Relaxed crystal structures

LiVS2 (P63/mmc), relaxed in r2SCAN:
{"group": "P6_3/mmc", "cell": {"a": 3.303, "c": 12.626}, "sites": [["Li", "2a", 0, 0, 0], ["V", "2b", 0, 0, 0.25], ["S", "4f", "1/3", "2/3", 0.1339]]}

LiCrV2S4 (P3m1), relaxed in r2SCAN:
{"group": "P3m1", "cell": {"a": 3.494, "c": 11.936}, "sites": [["Li", "1a", 0, 0, 0], ["Cr", "1a", 0, 0, 0.2626], ["V", "1a", 0, 0, 0.5111], ["V", "1a", 0, 0, 0.7587], ["S", "1b", "1/3", "2/3", 0.1536], ["S", "1c", "2/3", "1/3", 0.384], ["S", "1b", "1/3", "2/3", 0.6282], ["S", "1c", "2/3", "1/3", 0.874]]}

Li2V3Se4 (P-3m1), relaxed in r2SCAN:
{"group": "P-3m1", "cell": {"a": 3.889, "c": 12.395}, "sites": [["V", "1a", 0, 0, 0], ["V", "2c", 0, 0, 0.235], ["Se", "2d", "1/3", "2/3", 0.1177], ["Se", "2d", "1/3", "2/3", 0.6448], ["Li", "2d", "1/3", "2/3", 0.4312]]}

LiVS2 (R3m), relaxed in r2SCAN:
{"group": "R3m", "cell": {"a": 3.31, "c": 18.961}, "sites": [["V", "3a", 0, 0, 0], ["Li", "3a", 0, 0, 0.1654], ["S", "3a", 0, 0, 0.744], ["S", "3a", 0, 0, 0.5892]]}

LiVS2 (P31m), relaxed in r2SCAN:
{"group": "P31m", "cell": {"a": 6.024, "c": 6.053}, "sites": [["Li", "3c", 0.3495, 0, 0], ["V", "3c", 0.3046, 0, 0.5034], ["S", "1a", 0, 0, 0.7522], ["S", "2b", "1/3", "2/3", 0.7199], ["S", "3c", 0.6583, 0, 0.2743]]}

LiVS2 (R3m), relaxed in PBEsol:
{"group": "R3m", "cell": {"a": 3.197, "c": 18.936}, "sites": [["V", "3a", 0, 0, 0], ["Li", "3a", 0, 0, 0.1639], ["S", "3a", 0, 0, 0.7433], ["S", "3a", 0, 0, 0.5896]]}

MgV2S4 (Pnnm), relaxed in r2SCAN:
{"group": "Pnnm", "cell": {"a": 12.66, "b": 5.666, "c": 3.332}, "sites": [["Mg", "2a", 0, 0, 0], ["V", "4g", 0.2523, -0.0075, 0], ["S", "4g", 0.1351, 0.3273, 0], ["S", "4g", 0.3666, 0.3285, 0]]}

LiVS2 (C2/m), relaxed in r2SCAN:
{"group": "C2/m", "cell": {"a": 13.453, "b": 3.537, "c": 5.868, "beta": 115.43}, "sites": [["Li", "2a", 0, 0, 0], ["Li", "2d", 0, 0.5, 0.5], ["V", "4i", 0.2483, 0, 0.2261], ["S", "4i", 0.1307, 0, 0.7934], ["S", "4i", 0.3596, 0, 0.6948]]}
